Relaxed structures from a DFT study of O on S's site beside O on S's site across the layer in free-standing monolayer 2H-MoS2

They can include metastable forms and reference structures, such as a clean host or a free molecule. Learned potentials proposed many of the starting structures, and made any amorphous part.

A slab (Mo36O2S70), relaxed in rev-vdW-DF2:
108
Lattice="19.0201 0 0 -9.5101 16.4719 0 0 0 19" pbc="T T F"
S 3.101 1.844 7.935
S 6.317 1.834 7.934
S 9.511 1.832 7.935
S 12.703 1.834 7.936
S 15.919 1.844 7.938
S -1.563 4.508 7.937
S 1.563 4.508 7.935
S 4.743 4.568 7.93
S 7.921 4.573 7.932
S 11.1 4.573 7.934
S 14.277 4.568 7.932
S -3.163 7.297 7.935
S 0 7.296 7.932
S 3.162 7.298 7.934
S 6.337 7.318 7.932
S 9.51 7.32 7.933
S 12.684 7.317 7.933
S -4.758 10.064 7.935
S -1.586 10.057 7.935
S 1.586 10.057 7.935
S 4.758 10.065 7.935
S 7.926 10.07 7.933
S 11.094 10.07 7.933
S -6.356 12.828 7.935
S -3.178 12.814 7.935
S 0 12.811 7.935
S 3.178 12.815 7.936
S 6.356 12.829 7.935
S 9.51 12.824 7.932
S -7.972 15.609 7.936
S -4.776 15.568 7.932
S -1.592 15.561 7.935
S 1.593 15.561 7.936
S 4.776 15.569 7.934
S 7.971 15.609 7.938
O -0.001 1.829 8.318
Mo 3.142 0.016 9.499
Mo 6.324 0.005 9.499
Mo 9.51 0.002 9.5
Mo 12.696 0.005 9.501
Mo 15.879 0.016 9.502
Mo 0 0.138 9.501
Mo -1.465 2.675 9.501
Mo 1.465 2.676 9.499
Mo 4.721 2.746 9.499
Mo 7.915 2.745 9.499
Mo 11.105 2.745 9.501
Mo 14.299 2.746 9.502
Mo 0 5.457 9.5
Mo 3.154 5.46 9.499
Mo 6.333 5.486 9.499
Mo 9.51 5.488 9.5
Mo 12.687 5.486 9.501
Mo 15.866 5.46 9.501
Mo -4.75 8.226 9.5
Mo -1.582 8.219 9.5
Mo 1.582 8.219 9.499
Mo 4.75 8.227 9.499
Mo 7.924 8.236 9.5
Mo 11.096 8.236 9.5
Mo -6.345 10.99 9.5
Mo -3.173 10.979 9.5
Mo 0 10.976 9.499
Mo 3.172 10.979 9.5
Mo 6.345 10.99 9.5
Mo 9.51 10.989 9.5
Mo -4.768 13.737 9.5
Mo -1.589 13.728 9.499
Mo 1.589 13.728 9.5
Mo 4.768 13.737 9.501
Mo 7.943 13.754 9.501
Mo 11.077 13.754 9.5
O 0.001 1.83 10.683
S 3.101 1.844 11.063
S 6.317 1.834 11.065
S 9.51 1.832 11.065
S 12.703 1.834 11.067
S 15.919 1.844 11.066
S -1.562 4.508 11.064
S 1.563 4.508 11.063
S 4.743 4.568 11.068
S 7.92 4.573 11.066
S 11.099 4.573 11.068
S 14.277 4.568 11.07
S -3.162 7.298 11.066
S 0 7.296 11.066
S 3.162 7.298 11.064
S 6.336 7.317 11.066
S 9.51 7.32 11.067
S 12.684 7.318 11.068
S -4.757 10.064 11.065
S -1.586 10.057 11.064
S 1.586 10.057 11.064
S 4.757 10.064 11.065
S 7.926 10.07 11.067
S 11.094 10.07 11.067
S -6.355 12.829 11.065
S -3.178 12.814 11.064
S 0 12.811 11.065
S 3.177 12.814 11.065
S 6.356 12.828 11.066
S 9.51 12.824 11.069
S -7.971 15.609 11.064
S -4.776 15.568 11.066
S -1.592 15.561 11.064
S 1.592 15.561 11.065
S 4.776 15.568 11.068
S 7.972 15.609 11.065
